Relaxed structures from a DFT study of an adlayer of IrCp on Ir(111)

They can include metastable forms and reference structures, such as a clean host or a free molecule. Learned potentials proposed many of the starting structures, and made any amorphous part.

A slab (C35H35Ir157), relaxed in rev-vdW-DF2 with the first 100 atoms held:
227
Lattice="13.643 0 0 -6.8215 11.8152 0 0 0 32.5" pbc="T T F"
Ir 1.364 0.788 6
Ir 4.093 0.788 6
Ir 6.821 0.788 6
Ir 9.55 0.788 6
Ir 12.279 0.788 6
Ir 0 3.151 6
Ir 2.729 3.151 6
Ir 5.457 3.151 6
Ir 8.186 3.151 6
Ir 10.914 3.151 6
Ir -1.364 5.514 6
Ir 1.364 5.514 6
Ir 4.093 5.514 6
Ir 6.822 5.514 6
Ir 9.55 5.514 6
Ir -2.729 7.877 6
Ir 0 7.877 6
Ir 2.729 7.877 6
Ir 5.457 7.877 6
Ir 8.186 7.877 6
Ir -4.093 10.24 6
Ir -1.364 10.24 6
Ir 1.364 10.24 6
Ir 4.093 10.24 6
Ir 6.822 10.24 6
Ir 0 0 8.228
Ir 2.729 0 8.228
Ir 5.457 0 8.228
Ir 8.186 0 8.228
Ir 10.914 0 8.228
Ir -1.364 2.363 8.228
Ir 1.364 2.363 8.228
Ir 4.093 2.363 8.228
Ir 6.822 2.363 8.228
Ir 9.55 2.363 8.228
Ir -2.729 4.726 8.228
Ir 0 4.726 8.228
Ir 2.729 4.726 8.228
Ir 5.457 4.726 8.228
Ir 8.186 4.726 8.228
Ir -4.093 7.089 8.228
Ir -1.364 7.089 8.228
Ir 1.364 7.089 8.228
Ir 4.093 7.089 8.228
Ir 6.821 7.089 8.228
Ir -5.457 9.452 8.228
Ir -2.729 9.452 8.228
Ir 0 9.452 8.228
Ir 2.729 9.452 8.228
Ir 5.457 9.452 8.228
Ir 0 1.575 10.456
Ir 2.729 1.575 10.456
Ir 5.457 1.575 10.456
Ir 8.186 1.575 10.456
Ir 10.914 1.575 10.456
Ir -1.364 3.938 10.456
Ir 1.364 3.938 10.456
Ir 4.093 3.938 10.456
Ir 6.822 3.938 10.456
Ir 9.55 3.938 10.456
Ir -2.729 6.301 10.456
Ir 0 6.301 10.456
Ir 2.729 6.301 10.456
Ir 5.457 6.301 10.456
Ir 8.186 6.301 10.456
Ir -4.093 8.665 10.456
Ir -1.364 8.665 10.456
Ir 1.364 8.665 10.456
Ir 4.093 8.665 10.456
Ir 6.821 8.665 10.456
Ir -5.457 11.027 10.456
Ir -2.729 11.027 10.456
Ir 0 11.027 10.456
Ir 2.729 11.027 10.456
Ir 5.457 11.027 10.456
Ir 1.364 0.788 12.684
Ir 4.093 0.788 12.684
Ir 6.821 0.788 12.684
Ir 9.55 0.788 12.684
Ir 12.279 0.788 12.684
Ir 0 3.151 12.684
Ir 2.729 3.151 12.684
Ir 5.457 3.151 12.684
Ir 8.186 3.151 12.684
Ir 10.914 3.151 12.684
Ir -1.364 5.514 12.684
Ir 1.364 5.514 12.684
Ir 4.093 5.514 12.684
Ir 6.822 5.514 12.684
Ir 9.55 5.514 12.684
Ir -2.729 7.877 12.684
Ir 0 7.877 12.684
Ir 2.729 7.877 12.684
Ir 5.457 7.877 12.684
Ir 8.186 7.877 12.684
Ir -4.093 10.24 12.684
Ir -1.364 10.24 12.684
Ir 1.364 10.24 12.684
Ir 4.093 10.24 12.684
Ir 6.822 10.24 12.684
Ir 0.006 0.005 14.879
Ir 2.731 0 14.888
Ir 5.447 0.011 14.928
Ir 8.18 0.017 14.906
Ir 10.908 0.005 14.903
Ir 4.095 2.35 14.927
Ir -1.361 2.359 14.907
Ir 1.378 2.374 14.939
Ir 6.829 2.372 14.902
Ir 9.534 2.365 14.898
Ir 0.001 4.742 14.91
Ir 2.734 4.726 14.902
Ir 5.468 4.711 14.904
Ir 8.194 4.712 14.898
Ir 10.905 4.719 14.899
Ir -4.091 7.09 14.908
Ir -1.36 7.089 14.904
Ir 1.368 7.088 14.942
Ir 4.082 7.074 14.904
Ir 6.826 7.079 14.9
Ir 5.443 9.434 14.899
Ir -5.444 9.452 14.876
Ir -2.708 9.466 14.944
Ir 0.016 9.45 14.912
Ir 2.727 9.453 14.896
Ir 5.459 11.016 17.048
Ir -0.024 1.57 17.064
Ir 5.487 1.592 17.104
Ir 10.909 1.583 17.079
Ir -1.37 3.943 17.058
Ir 4.089 3.943 17.062
Ir 1.365 3.95 17.102
Ir -2.707 6.296 17.056
Ir 5.46 6.291 17.053
Ir 8.179 6.302 17.09
Ir -4.098 8.659 17.061
Ir -1.352 8.658 17.104
Ir 4.085 8.665 17.087
Ir 6.83 8.657 17.054
Ir -5.534 10.984 17.08
Ir -0.009 11.033 17.064
Ir 2.712 11.022 17.055
Ir 8.169 1.543 17.231
Ir 2.713 1.561 17.159
Ir 9.603 3.929 17.206
Ir 6.823 3.997 17.214
Ir -0.028 6.322 17.227
Ir 2.739 6.268 17.214
Ir 1.406 8.689 17.208
Ir -2.75 11.042 17.172
Ir -4.459 11.661 19.213
H -3.587 7.256 19.321
H 4.059 11.411 19.317
Ir 9.535 2.236 19.377
Ir 6.835 2.567 19.392
H 3.888 2.7 19.374
Ir 8.436 4.779 19.378
Ir 1.216 5.555 19.401
Ir 2.881 7.703 19.4
Ir 0.165 8.055 19.409
H 5.465 9.218 19.42
H 1.322 2.557 19.465
H -2.454 9.514 19.493
H -1.096 3.813 19.63
H 5.548 6.523 19.618
H -0.161 10.941 19.612
H 4.949 0.32 19.843
H 12.459 1.69 19.786
H 7.457 7.601 19.906
C 10.655 0.406 20.011
C 4.723 2.52 20.049
C 9.477 6.646 20.016
C 1.084 3.422 20.081
C 4.836 8.617 20.075
C -1.59 9.257 20.101
C -0.201 4.056 20.205
C 4.895 7.186 20.187
C -0.39 10.047 20.194
C 5.301 1.23 20.314
C 11.508 1.527 20.283
C 8.087 6.827 20.335
H 6.798 10.403 20.316
H -2.677 5.127 20.7
H -4.488 9.111 20.719
C -5.92 10.847 20.665
C 9.47 0.545 20.792
C 5.429 3.488 20.819
H 5.264 4.558 20.795
C 9.963 5.529 20.758
H 1.802 11.686 20.771
C -4.674 10.169 20.865
C 1.092 0.411 20.99
H 0.326 1.177 20.987
C 1.992 4.093 20.96
C -1.465 8.153 21.003
C 3.822 9.095 20.961
H 3.029 3.824 21.122
C 0.467 9.423 21.148
H 3.576 10.135 21.141
C -0.082 5.099 21.171
C 3.921 6.79 21.152
H -2.228 7.411 21.205
C 6.317 1.389 21.297
C 10.872 2.344 21.26
C 7.724 5.855 21.308
C -3.718 11.143 21.311
C 2.455 0.592 21.388
H -0.878 5.753 21.501
H 3.738 5.779 21.485
H 1.442 9.779 21.452
C 9.602 1.75 21.559
C 6.424 2.789 21.582
C 8.872 5.035 21.552
C 1.274 5.135 21.622
C 3.249 7.964 21.618
C -0.189 8.247 21.635
H -2.686 10.939 21.576
H 2.907 1.523 21.714
H 11.283 3.24 21.714
H 6.902 0.595 21.75
H 6.755 5.765 21.789
H 8.884 2.112 22.287
H 7.099 3.246 22.297
H 8.935 4.217 22.259
H 1.675 5.812 22.369
H 0.201 7.568 22.387
H 2.473 7.993 22.376

A slab (C35H35Ir157), relaxed in rev-vdW-DF2 with the first 100 atoms held:
227
Lattice="13.643 0 0 -6.8215 11.8152 0 0 0 32.5" pbc="T T F"
Ir 1.364 0.788 6
Ir 4.093 0.788 6
Ir 6.821 0.788 6
Ir 9.55 0.788 6
Ir 12.279 0.788 6
Ir 0 3.151 6
Ir 2.729 3.151 6
Ir 5.457 3.151 6
Ir 8.186 3.151 6
Ir 10.914 3.151 6
Ir -1.364 5.514 6
Ir 1.364 5.514 6
Ir 4.093 5.514 6
Ir 6.822 5.514 6
Ir 9.55 5.514 6
Ir -2.729 7.877 6
Ir 0 7.877 6
Ir 2.729 7.877 6
Ir 5.457 7.877 6
Ir 8.186 7.877 6
Ir -4.093 10.24 6
Ir -1.364 10.24 6
Ir 1.364 10.24 6
Ir 4.093 10.24 6
Ir 6.822 10.24 6
Ir 0 0 8.228
Ir 2.729 0 8.228
Ir 5.457 0 8.228
Ir 8.186 0 8.228
Ir 10.914 0 8.228
Ir -1.364 2.363 8.228
Ir 1.364 2.363 8.228
Ir 4.093 2.363 8.228
Ir 6.822 2.363 8.228
Ir 9.55 2.363 8.228
Ir -2.729 4.726 8.228
Ir 0 4.726 8.228
Ir 2.729 4.726 8.228
Ir 5.457 4.726 8.228
Ir 8.186 4.726 8.228
Ir -4.093 7.089 8.228
Ir -1.364 7.089 8.228
Ir 1.364 7.089 8.228
Ir 4.093 7.089 8.228
Ir 6.821 7.089 8.228
Ir -5.457 9.452 8.228
Ir -2.729 9.452 8.228
Ir 0 9.452 8.228
Ir 2.729 9.452 8.228
Ir 5.457 9.452 8.228
Ir 0 1.575 10.456
Ir 2.729 1.575 10.456
Ir 5.457 1.575 10.456
Ir 8.186 1.575 10.456
Ir 10.914 1.575 10.456
Ir -1.364 3.938 10.456
Ir 1.364 3.938 10.456
Ir 4.093 3.938 10.456
Ir 6.822 3.938 10.456
Ir 9.55 3.938 10.456
Ir -2.729 6.301 10.456
Ir 0 6.301 10.456
Ir 2.729 6.301 10.456
Ir 5.457 6.301 10.456
Ir 8.186 6.301 10.456
Ir -4.093 8.665 10.456
Ir -1.364 8.665 10.456
Ir 1.364 8.665 10.456
Ir 4.093 8.665 10.456
Ir 6.821 8.665 10.456
Ir -5.457 11.027 10.456
Ir -2.729 11.027 10.456
Ir 0 11.027 10.456
Ir 2.729 11.027 10.456
Ir 5.457 11.027 10.456
Ir 1.364 0.788 12.684
Ir 4.093 0.788 12.684
Ir 6.821 0.788 12.684
Ir 9.55 0.788 12.684
Ir 12.279 0.788 12.684
Ir 0 3.151 12.684
Ir 2.729 3.151 12.684
Ir 5.457 3.151 12.684
Ir 8.186 3.151 12.684
Ir 10.914 3.151 12.684
Ir -1.364 5.514 12.684
Ir 1.364 5.514 12.684
Ir 4.093 5.514 12.684
Ir 6.822 5.514 12.684
Ir 9.55 5.514 12.684
Ir -2.729 7.877 12.684
Ir 0 7.877 12.684
Ir 2.729 7.877 12.684
Ir 5.457 7.877 12.684
Ir 8.186 7.877 12.684
Ir -4.093 10.24 12.684
Ir -1.364 10.24 12.684
Ir 1.364 10.24 12.684
Ir 4.093 10.24 12.684
Ir 6.822 10.24 12.684
Ir 5.457 0.001 14.907
Ir 8.188 0.013 14.899
Ir 10.919 0 14.909
Ir 1.362 2.383 14.894
Ir 4.104 2.363 14.904
Ir 6.832 2.374 14.903
Ir 9.535 2.365 14.906
Ir 12.269 2.364 14.901
Ir -0.006 4.737 14.899
Ir 2.737 4.729 14.894
Ir 5.479 4.723 14.908
Ir 8.192 4.715 14.911
Ir 10.897 4.722 14.904
Ir -1.363 7.082 14.9
Ir 1.367 7.086 14.937
Ir 4.088 7.076 14.908
Ir 6.84 7.091 14.928
Ir 9.538 7.093 14.932
Ir -2.724 9.436 14.938
Ir 0.015 9.446 14.908
Ir 2.727 9.448 14.902
Ir 5.46 9.426 14.935
Ir -5.451 9.451 14.889
Ir -4.086 11.809 14.877
Ir 6.815 11.804 14.876
Ir 0 1.57 17.046
Ir 2.717 1.587 17.056
Ir 5.462 1.576 17.099
Ir 10.91 1.578 17.096
Ir -1.382 3.946 17.054
Ir 1.368 3.939 17.076
Ir 4.098 3.946 17.055
Ir -2.724 6.306 17.062
Ir 5.466 6.297 17.062
Ir 8.185 6.27 17.124
Ir -1.352 8.651 17.086
Ir 4.083 8.661 17.095
Ir -2.72 11.045 17.062
Ir 0.007 11.027 17.057
Ir 2.72 11.019 17.057
Ir 5.45 11.028 17.064
Ir -5.458 11.12 17.072
Ir 8.143 1.532 17.216
Ir 9.601 3.9 17.222
Ir 6.809 3.972 17.244
Ir -0.033 6.299 17.208
Ir 2.731 6.254 17.198
Ir -4.095 8.69 17.172
Ir 1.394 8.678 17.217
Ir 6.844 8.685 17.158
Ir -5.466 9.892 19.211
H -0.42 2.955 19.325
H -1.222 10.597 19.334
Ir 9.447 2.087 19.405
Ir 6.709 2.462 19.405
Ir 8.386 4.587 19.419
Ir 1.189 5.459 19.376
H 5.784 7.4 19.366
Ir 2.818 7.656 19.389
Ir 0.108 7.96 19.386
H 12.094 0.675 19.452
H 4.101 0.933 19.478
H 8.27 7.554 19.511
H 4.061 3.638 19.641
H -2.948 6.338 19.631
H 2.993 11.013 19.58
H -2.82 8.512 19.792
H 4.836 9.842 19.804
H 2.186 2.641 19.86
C 0.159 3.566 20.017
C 4.959 7.633 20.038
C -1.004 9.781 20.024
C 11.232 0.888 20.084
C 4.755 1.538 20.105
C 8.514 6.679 20.112
C 10.036 0.094 20.163
C 4.71 2.971 20.212
C 9.813 6.071 20.218
H 1.441 0.755 20.32
C 1.551 3.393 20.318
C -1.858 8.655 20.277
C 4.448 8.952 20.287
H -1.329 5.073 20.727
C -5.399 11.544 20.673
C -0.322 4.677 20.77
H 4.327 5.637 20.812
C 4.204 6.712 20.818
C 0.176 9.634 20.811
H 1.028 10.3 20.803
H -3.221 10.987 20.808
C -4.263 10.703 20.908
H 6.048 11.146 20.911
C 5.785 1.063 20.975
C 11.101 1.986 20.992
C 7.632 6.006 21.014
C 7.066 10.779 20.95
C 9.17 0.712 21.117
H 6.04 0.026 21.154
H 11.862 2.73 21.193
C 5.688 3.369 21.17
C 9.722 5.019 21.175
H 6.598 6.271 21.2
C 1.921 4.359 21.292
C -1.232 7.837 21.259
C 3.417 8.856 21.264
C -4.748 9.424 21.344
H 8.196 0.353 21.42
C 7.475 9.468 21.36
H 5.874 4.381 21.501
H 10.528 4.368 21.484
C 9.824 1.885 21.618
C 6.372 2.195 21.619
C 8.371 4.964 21.649
C 0.773 5.171 21.557
C 3.244 7.468 21.573
C 0.036 8.426 21.572
H -4.138 8.572 21.621
H 6.814 8.657 21.649
H -1.648 6.938 21.704
H 2.875 9.685 21.709
H 2.893 4.448 21.767
H 0.716 5.98 22.276
H 2.553 7.055 22.299
H 0.749 8.062 22.303
H 7.159 2.162 22.366
H 9.433 2.554 22.379
H 7.99 4.274 22.396

A slab (C35H35Ir157), relaxed in rev-vdW-DF2 with the first 100 atoms held:
227
Lattice="13.643 0 0 -6.8215 11.8152 0 0 0 32.5" pbc="T T F"
Ir 1.364 0.788 6
Ir 4.093 0.788 6
Ir 6.821 0.788 6
Ir 9.55 0.788 6
Ir 12.279 0.788 6
Ir 0 3.151 6
Ir 2.729 3.151 6
Ir 5.457 3.151 6
Ir 8.186 3.151 6
Ir 10.914 3.151 6
Ir -1.364 5.514 6
Ir 1.364 5.514 6
Ir 4.093 5.514 6
Ir 6.822 5.514 6
Ir 9.55 5.514 6
Ir -2.729 7.877 6
Ir 0 7.877 6
Ir 2.729 7.877 6
Ir 5.457 7.877 6
Ir 8.186 7.877 6
Ir -4.093 10.24 6
Ir -1.364 10.24 6
Ir 1.364 10.24 6
Ir 4.093 10.24 6
Ir 6.822 10.24 6
Ir 0 0 8.228
Ir 2.729 0 8.228
Ir 5.457 0 8.228
Ir 8.186 0 8.228
Ir 10.914 0 8.228
Ir -1.364 2.363 8.228
Ir 1.364 2.363 8.228
Ir 4.093 2.363 8.228
Ir 6.822 2.363 8.228
Ir 9.55 2.363 8.228
Ir -2.729 4.726 8.228
Ir 0 4.726 8.228
Ir 2.729 4.726 8.228
Ir 5.457 4.726 8.228
Ir 8.186 4.726 8.228
Ir -4.093 7.089 8.228
Ir -1.364 7.089 8.228
Ir 1.364 7.089 8.228
Ir 4.093 7.089 8.228
Ir 6.821 7.089 8.228
Ir -5.457 9.452 8.228
Ir -2.729 9.452 8.228
Ir 0 9.452 8.228
Ir 2.729 9.452 8.228
Ir 5.457 9.452 8.228
Ir 0 1.575 10.456
Ir 2.729 1.575 10.456
Ir 5.457 1.575 10.456
Ir 8.186 1.575 10.456
Ir 10.914 1.575 10.456
Ir -1.364 3.938 10.456
Ir 1.364 3.938 10.456
Ir 4.093 3.938 10.456
Ir 6.822 3.938 10.456
Ir 9.55 3.938 10.456
Ir -2.729 6.301 10.456
Ir 0 6.301 10.456
Ir 2.729 6.301 10.456
Ir 5.457 6.301 10.456
Ir 8.186 6.301 10.456
Ir -4.093 8.665 10.456
Ir -1.364 8.665 10.456
Ir 1.364 8.665 10.456
Ir 4.093 8.665 10.456
Ir 6.821 8.665 10.456
Ir -5.457 11.027 10.456
Ir -2.729 11.027 10.456
Ir 0 11.027 10.456
Ir 2.729 11.027 10.456
Ir 5.457 11.027 10.456
Ir 1.364 0.788 12.684
Ir 4.093 0.788 12.684
Ir 6.821 0.788 12.684
Ir 9.55 0.788 12.684
Ir 12.279 0.788 12.684
Ir 0 3.151 12.684
Ir 2.729 3.151 12.684
Ir 5.457 3.151 12.684
Ir 8.186 3.151 12.684
Ir 10.914 3.151 12.684
Ir -1.364 5.514 12.684
Ir 1.364 5.514 12.684
Ir 4.093 5.514 12.684
Ir 6.822 5.514 12.684
Ir 9.55 5.514 12.684
Ir -2.729 7.877 12.684
Ir 0 7.877 12.684
Ir 2.729 7.877 12.684
Ir 5.457 7.877 12.684
Ir 8.186 7.877 12.684
Ir -4.093 10.24 12.684
Ir -1.364 10.24 12.684
Ir 1.364 10.24 12.684
Ir 4.093 10.24 12.684
Ir 6.822 10.24 12.684
Ir 0.008 0.011 14.909
Ir 2.734 0.012 14.919
Ir -1.37 2.372 14.925
Ir 1.368 2.367 14.908
Ir 4.104 2.37 14.885
Ir 6.823 2.363 14.907
Ir 9.544 2.361 14.916
Ir -2.73 4.734 14.93
Ir -0.008 4.726 14.889
Ir 2.716 4.734 14.877
Ir 5.454 4.726 14.935
Ir 8.169 4.73 14.944
Ir -1.371 7.069 14.922
Ir 1.348 7.09 14.921
Ir 4.096 7.083 14.904
Ir 6.833 7.098 14.905
Ir 9.532 7.087 14.909
Ir -5.443 9.442 14.893
Ir -2.737 9.439 14.9
Ir -0.001 9.457 14.901
Ir 2.731 9.451 14.892
Ir 5.473 9.45 14.895
Ir -1.374 11.798 14.863
Ir 1.372 11.809 14.927
Ir 4.087 11.814 14.898
Ir 2.736 6.298 17.048
Ir 4.102 8.688 17.039
Ir -2.675 11.013 17.043
Ir 5.542 1.5 17.052
Ir 0.018 1.567 17.07
Ir 2.785 1.616 17.123
Ir 10.911 1.563 17.112
Ir 1.419 3.913 17.08
Ir 6.809 3.891 17.143
Ir 9.545 3.943 17.081
Ir 4.08 4.029 17.147
Ir -2.772 6.331 17.109
Ir 5.476 6.329 17.103
Ir -1.367 8.644 17.062
Ir 1.372 8.667 17.1
Ir -5.445 11.049 17.069
Ir 5.458 11.036 17.061
Ir 8.222 1.577 17.187
Ir -1.391 3.928 17.158
Ir -0.012 6.301 17.158
Ir -4.057 8.688 17.233
Ir 6.829 8.749 17.173
Ir -0.006 11.025 17.16
Ir 2.749 10.974 17.232
Ir 8.129 6.282 17.252
Ir 4.861 2.68 19.143
Ir 0.146 4.549 19.176
H 3.642 7.586 19.24
H 3.123 0.262 19.301
Ir 9.623 0.64 19.298
Ir 1.254 10.223 19.296
Ir 9.326 7.125 19.427
Ir 6.619 7.44 19.383
Ir -5.326 9.617 19.364
H 10.652 4.533 19.479
H 0.53 0.617 19.633
H 0.755 7.362 19.564
H 11.592 2.802 19.729
H -1.326 9.079 19.73
H -1.435 6.666 19.858
C 4.463 7.459 19.948
H 7.314 1.522 19.996
H 2.395 3.084 20.049
H 4.724 5.239 19.963
C -4.311 11.496 19.986
H 12.353 0.249 20.059
C 10.422 5.356 20.149
C 0.731 8.261 20.174
C -5.715 11.7 20.192
H 5.085 0.075 20.26
C 11.036 2.056 20.29
C -0.382 9.169 20.271
C 5.021 6.204 20.369
C -2.384 6.509 20.357
C 11.468 0.698 20.492
C 6.388 1.866 20.457
C 1.595 3.645 20.524
H 4.974 9.565 20.454
C 5.206 1.087 20.62
H 2.444 5.729 20.58
C 5.153 8.507 20.622
H 6.756 4.048 20.821
C 1.616 5.056 20.781
C -3.881 10.444 20.841
H -0.001 2.102 20.89
C 9.768 2.207 20.924
C 0.315 3.136 20.919
H 9.156 3.096 20.929
C 6.079 3.206 20.889
C 9.245 5.522 20.934
H -2.867 10.073 20.923
H 8.396 4.855 20.97
C 1.757 8.706 21.071
C 4.187 1.932 21.177
C -0.001 10.204 21.191
C -6.156 10.78 21.183
C 10.482 0.026 21.269
C 0.327 5.415 21.291
C -3.017 7.352 21.311
H 2.704 8.215 21.26
H 3.176 1.627 21.43
C 4.736 3.229 21.387
C -0.472 4.237 21.375
C 5.996 6.472 21.376
C 9.41 0.958 21.512
C 6.101 7.891 21.511
H -0.604 11.032 21.541
H 0.018 6.409 21.596
C 9.36 6.765 21.636
C -5.026 9.989 21.569
H 6.485 10.704 21.593
H 3.713 10.81 21.596
H -1.493 4.184 21.743
H -2.608 8.268 21.723
C 1.306 9.898 21.676
H 4.207 4.077 21.812
H 6.557 5.746 21.955
H 8.493 0.775 22.064
H 6.746 8.409 22.209
H 8.63 7.154 22.338
H -5.015 9.219 22.332
H 1.838 10.467 22.43

A slab (C40H40Ir158), relaxed in rev-vdW-DF2 with the first 100 atoms held:
238
Lattice="13.643 0 0 -6.8215 11.8152 0 0 0 32.5" pbc="T T F"
Ir 1.364 0.788 6
Ir 4.093 0.788 6
Ir 6.821 0.788 6
Ir 9.55 0.788 6
Ir 12.279 0.788 6
Ir 0 3.151 6
Ir 2.729 3.151 6
Ir 5.457 3.151 6
Ir 8.186 3.151 6
Ir 10.914 3.151 6
Ir -1.364 5.514 6
Ir 1.364 5.514 6
Ir 4.093 5.514 6
Ir 6.822 5.514 6
Ir 9.55 5.514 6
Ir -2.729 7.877 6
Ir 0 7.877 6
Ir 2.729 7.877 6
Ir 5.457 7.877 6
Ir 8.186 7.877 6
Ir -4.093 10.24 6
Ir -1.364 10.24 6
Ir 1.364 10.24 6
Ir 4.093 10.24 6
Ir 6.822 10.24 6
Ir 0 0 8.228
Ir 2.729 0 8.228
Ir 5.457 0 8.228
Ir 8.186 0 8.228
Ir 10.914 0 8.228
Ir -1.364 2.363 8.228
Ir 1.364 2.363 8.228
Ir 4.093 2.363 8.228
Ir 6.822 2.363 8.228
Ir 9.55 2.363 8.228
Ir -2.729 4.726 8.228
Ir 0 4.726 8.228
Ir 2.729 4.726 8.228
Ir 5.457 4.726 8.228
Ir 8.186 4.726 8.228
Ir -4.093 7.089 8.228
Ir -1.364 7.089 8.228
Ir 1.364 7.089 8.228
Ir 4.093 7.089 8.228
Ir 6.821 7.089 8.228
Ir -5.457 9.452 8.228
Ir -2.729 9.452 8.228
Ir 0 9.452 8.228
Ir 2.729 9.452 8.228
Ir 5.457 9.452 8.228
Ir 0 1.575 10.456
Ir 2.729 1.575 10.456
Ir 5.457 1.575 10.456
Ir 8.186 1.575 10.456
Ir 10.914 1.575 10.456
Ir -1.364 3.938 10.456
Ir 1.364 3.938 10.456
Ir 4.093 3.938 10.456
Ir 6.822 3.938 10.456
Ir 9.55 3.938 10.456
Ir -2.729 6.301 10.456
Ir 0 6.301 10.456
Ir 2.729 6.301 10.456
Ir 5.457 6.301 10.456
Ir 8.186 6.301 10.456
Ir -4.093 8.665 10.456
Ir -1.364 8.665 10.456
Ir 1.364 8.665 10.456
Ir 4.093 8.665 10.456
Ir 6.821 8.665 10.456
Ir -5.457 11.027 10.456
Ir -2.729 11.027 10.456
Ir 0 11.027 10.456
Ir 2.729 11.027 10.456
Ir 5.457 11.027 10.456
Ir 1.364 0.788 12.684
Ir 4.093 0.788 12.684
Ir 6.821 0.788 12.684
Ir 9.55 0.788 12.684
Ir 12.279 0.788 12.684
Ir 0 3.151 12.684
Ir 2.729 3.151 12.684
Ir 5.457 3.151 12.684
Ir 8.186 3.151 12.684
Ir 10.914 3.151 12.684
Ir -1.364 5.514 12.684
Ir 1.364 5.514 12.684
Ir 4.093 5.514 12.684
Ir 6.822 5.514 12.684
Ir 9.55 5.514 12.684
Ir -2.729 7.877 12.684
Ir 0 7.877 12.684
Ir 2.729 7.877 12.684
Ir 5.457 7.877 12.684
Ir 8.186 7.877 12.684
Ir -4.093 10.24 12.684
Ir -1.364 10.24 12.684
Ir 1.364 10.24 12.684
Ir 4.093 10.24 12.684
Ir 6.822 10.24 12.684
Ir 8.195 0.001 14.892
Ir 10.92 0.006 14.911
Ir -1.36 2.38 14.906
Ir 1.371 2.356 14.894
Ir 4.086 2.369 14.934
Ir 6.798 2.36 14.906
Ir 9.548 2.381 14.909
Ir -2.727 4.726 14.891
Ir 0.006 4.736 14.932
Ir 5.433 4.734 14.94
Ir 8.169 4.722 14.919
Ir 2.729 4.75 14.924
Ir -1.365 7.083 14.942
Ir 1.369 7.085 14.892
Ir 4.093 7.084 14.903
Ir 6.806 7.087 14.948
Ir 9.551 7.071 14.888
Ir -5.446 9.448 14.895
Ir -2.716 9.445 14.923
Ir -0.005 9.448 14.89
Ir 2.748 9.45 14.914
Ir 5.471 9.441 14.91
Ir -4.091 11.796 14.88
Ir -1.377 11.812 14.888
Ir 6.825 11.799 14.916
Ir 1.364 8.706 17.02
Ir 0.005 11.067 17.04
Ir -0.035 1.561 17.055
Ir 2.715 1.57 17.1
Ir 8.204 1.561 17.07
Ir 10.91 1.596 17.073
Ir 1.367 3.915 17.08
Ir 6.792 3.934 17.105
Ir 0.017 6.298 17.097
Ir 8.175 6.281 17.059
Ir -4.03 8.631 17.059
Ir 4.119 8.741 17.12
Ir 6.886 8.686 17.137
Ir -2.664 11.017 17.086
Ir 2.715 11.045 17.13
Ir 5.452 11.036 17.133
Ir 5.493 1.559 17.167
Ir -1.359 3.934 17.163
Ir 9.529 3.919 17.152
Ir -2.754 6.261 17.158
Ir 2.734 6.295 17.239
Ir 5.431 6.342 17.167
Ir -1.338 8.671 17.176
Ir -5.502 11.06 17.182
Ir 4.058 3.949 17.263
Ir -3.875 11.783 19.148
Ir 1.393 7.309 19.238
Ir -5.04 9.525 19.236
Ir 2.621 2.889 19.295
Ir 5.298 3.042 19.317
Ir 10.867 4.328 19.306
Ir 3.906 7.489 19.33
C -1.012 8.616 19.26
Ir 4.033 10.088 19.338
H 8.129 3.851 19.371
H 7.7 6.731 19.4
H 0.727 10.115 19.432
H 10.461 1.146 19.499
H -0.252 2.238 19.463
H -1.441 6.381 19.541
H 0.477 4.816 19.633
H -1.892 9.15 19.672
C -0.801 7.225 19.792
C 0.306 9.163 19.753
H -3.381 7.246 19.922
C 7.289 3.603 20.013
H 12.911 0.15 20.138
C 0.556 2.616 20.089
C 8.065 7.527 20.05
C 10.658 0.299 20.156
C 0.953 3.998 20.164
H 7.492 1.38 20.285
H 6.254 5.577 20.278
H -0.823 11.141 20.293
C -4.212 7.793 20.352
C 6.985 2.305 20.542
C 6.329 4.531 20.547
H 6.201 8.65 20.523
C 5.134 11.6 20.506
H 4.131 1.019 20.665
C 7.271 8.56 20.653
H 1.769 11.416 20.727
C 2.846 11.291 20.793
C 1.41 1.868 20.944
H 9.289 2.475 20.932
H 4.137 5.895 20.881
C 0.731 8.492 20.942
C 9.992 3.287 21.044
C 0.041 7.242 20.951
C -2.819 11.789 21.039
H 1.353 0.794 21.106
H 11.956 2.2 21.096
C 11.416 3.137 21.125
C 2.034 4.103 21.098
C -1.514 11.141 21.13
C 9.685 4.669 21.243
C -4.154 8.927 21.216
H 8.704 5.127 21.277
C 5.885 2.445 21.441
C 5.481 3.818 21.447
C -1.668 4.412 21.405
H 2.515 5.015 21.424
C -2.724 5.352 21.437
C 8.147 9.395 21.426
C 4.937 10.507 21.407
C 2.344 2.782 21.544
C 4.174 6.841 21.464
H -0.622 4.617 21.583
H -2.607 6.412 21.636
H -3.249 9.359 21.63
C 3.536 10.301 21.558
H 0.134 6.465 21.706
H 1.437 8.841 21.683
H 6.406 6.865 21.931
H 5.686 9.916 21.916
H 5.46 1.65 22.046
H -5.773 10.242 22.046
H 4.691 4.248 22.053
H 3.117 9.511 22.173
H 3.118 2.506 22.253
H 2.045 6.865 22.253
C 5.393 7.063 22.258
C 3.093 7.048 22.441
C -1.308 10.69 22.411
C -3.367 11.702 22.405
H 2.498 0.274 22.749
H -0.423 10.179 22.79
C -2.465 11.043 23.204
C 5.057 7.485 23.517
C 3.617 7.469 23.636
H 5.757 7.733 24.315
H -2.594 10.82 24.263
H 3.051 7.713 24.535
